Relaxed structures from a DFT study of the aqueous cleavage of the Si-N bond of Si(CH3)(OH)2-NHSiH3 (a cluster model of SiCN) by acid hydrolysis with H3O⁺; 3 further explicit waters

They can include metastable forms and fragments. Learned potentials proposed many of the starting structures.

The reactants' complex (1 C, 18 H, 1 N, 6 O and 2 Si atoms, charge +1, singlet), relaxed in B3LYP-D4 in a continuum of water:
28
pbc="F F F"
C -2.743 -0.044 -1.943
Si -1.154 0.052 -1.039
O -1.09 1.352 -0.066
O 0.101 -0.16 -2.039
N -1.073 -1.374 0.152
Si -2.141 -1.339 1.641
O 2.882 2.394 -0.16
O 2.616 -0.101 -1.159
O 0.973 1.501 1.633
O 1.552 -1.126 1.12
H -2.819 -0.999 -2.487
H -2.807 0.777 -2.675
H -3.597 0.038 -1.254
H -0.344 1.475 0.584
H 1.053 -0.137 -1.738
H -1.228 -2.251 -0.37
H -2.127 -2.709 2.188
H -1.521 -0.363 2.553
H -3.483 -0.927 1.194
H -0.076 -1.437 0.492
H 2.207 2.227 0.539
H 2.494 3.076 -0.729
H 3.335 -0.387 -1.742
H 2.818 0.835 -0.888
H 1.225 0.547 1.683
H 0.81 1.792 2.543
H 2.031 -1.792 1.636
H 2.108 -0.92 0.33

The products' complex (1 C, 18 H, 1 N, 6 O and 2 Si atoms, charge +1, singlet), relaxed in B3LYP-D4 in a continuum of water:
28
pbc="F F F"
C -3.248 1.499 -1.983
Si -1.785 0.826 -1.091
O -2.265 -0.371 -0.083
O -1.037 2.062 -0.309
N 1.43 -0.955 -0.502
Si 2.878 -1.898 -1.068
O 0.489 0.261 3.275
O -0.44 -1.636 1.503
O 1.326 1.474 0.946
O -0.688 0.097 -2.123
H -2.938 2.251 -2.726
H -3.946 1.981 -1.28
H -3.787 0.695 -2.509
H -1.619 -0.838 0.504
H -0.175 1.895 0.148
H 1.663 -0.046 -0.04
H 3.567 -1.04 -2.049
H 3.693 -2.154 0.133
H 2.349 -3.136 -1.67
H 1.098 1.134 1.844
H -0.175 0.745 3.793
H 1.16 -0.015 3.92
H -0.698 -2.472 1.919
H -0.149 -1.04 2.234
H 0.849 -1.454 0.209
H 1.974 2.182 1.081
H -0.289 0.653 -2.811
H 0.764 -0.701 -1.265

An intermediate (1 C, 18 H, 1 N, 6 O and 2 Si atoms, charge +1, singlet), relaxed in B3LYP-D4 in a continuum of water:
28
pbc="F F F"
C 0.175 -2.069 1.193
Si 0.644 -0.72 -0.001
O 1.339 -1.092 -1.467
O 0.44 0.866 0.422
N 2.489 -0.576 0.717
Si 3.413 0.919 0.286
O -3.184 -0.285 0.739
O -1.592 1.185 -2.538
O -1.991 2.132 0.017
O -1.095 -0.799 -0.874
H -0.874 -2.384 1.106
H 0.352 -1.736 2.229
H 0.813 -2.952 1.021
H 0.74 -1.329 -2.189
H -0.417 1.324 0.264
H 3.005 -1.414 0.424
H 4.851 0.573 0.355
H 3.05 1.327 -1.082
H 3.083 1.949 1.289
H -2.212 2.947 0.491
H -4.064 -0.556 0.432
H -3.126 -0.59 1.659
H -1.755 1.78 -1.772
H -0.804 1.54 -2.978
H 2.434 -0.647 1.741
H -2.585 1.433 0.37
H -1.88 -0.721 -0.265
H -1.248 -0.106 -1.59
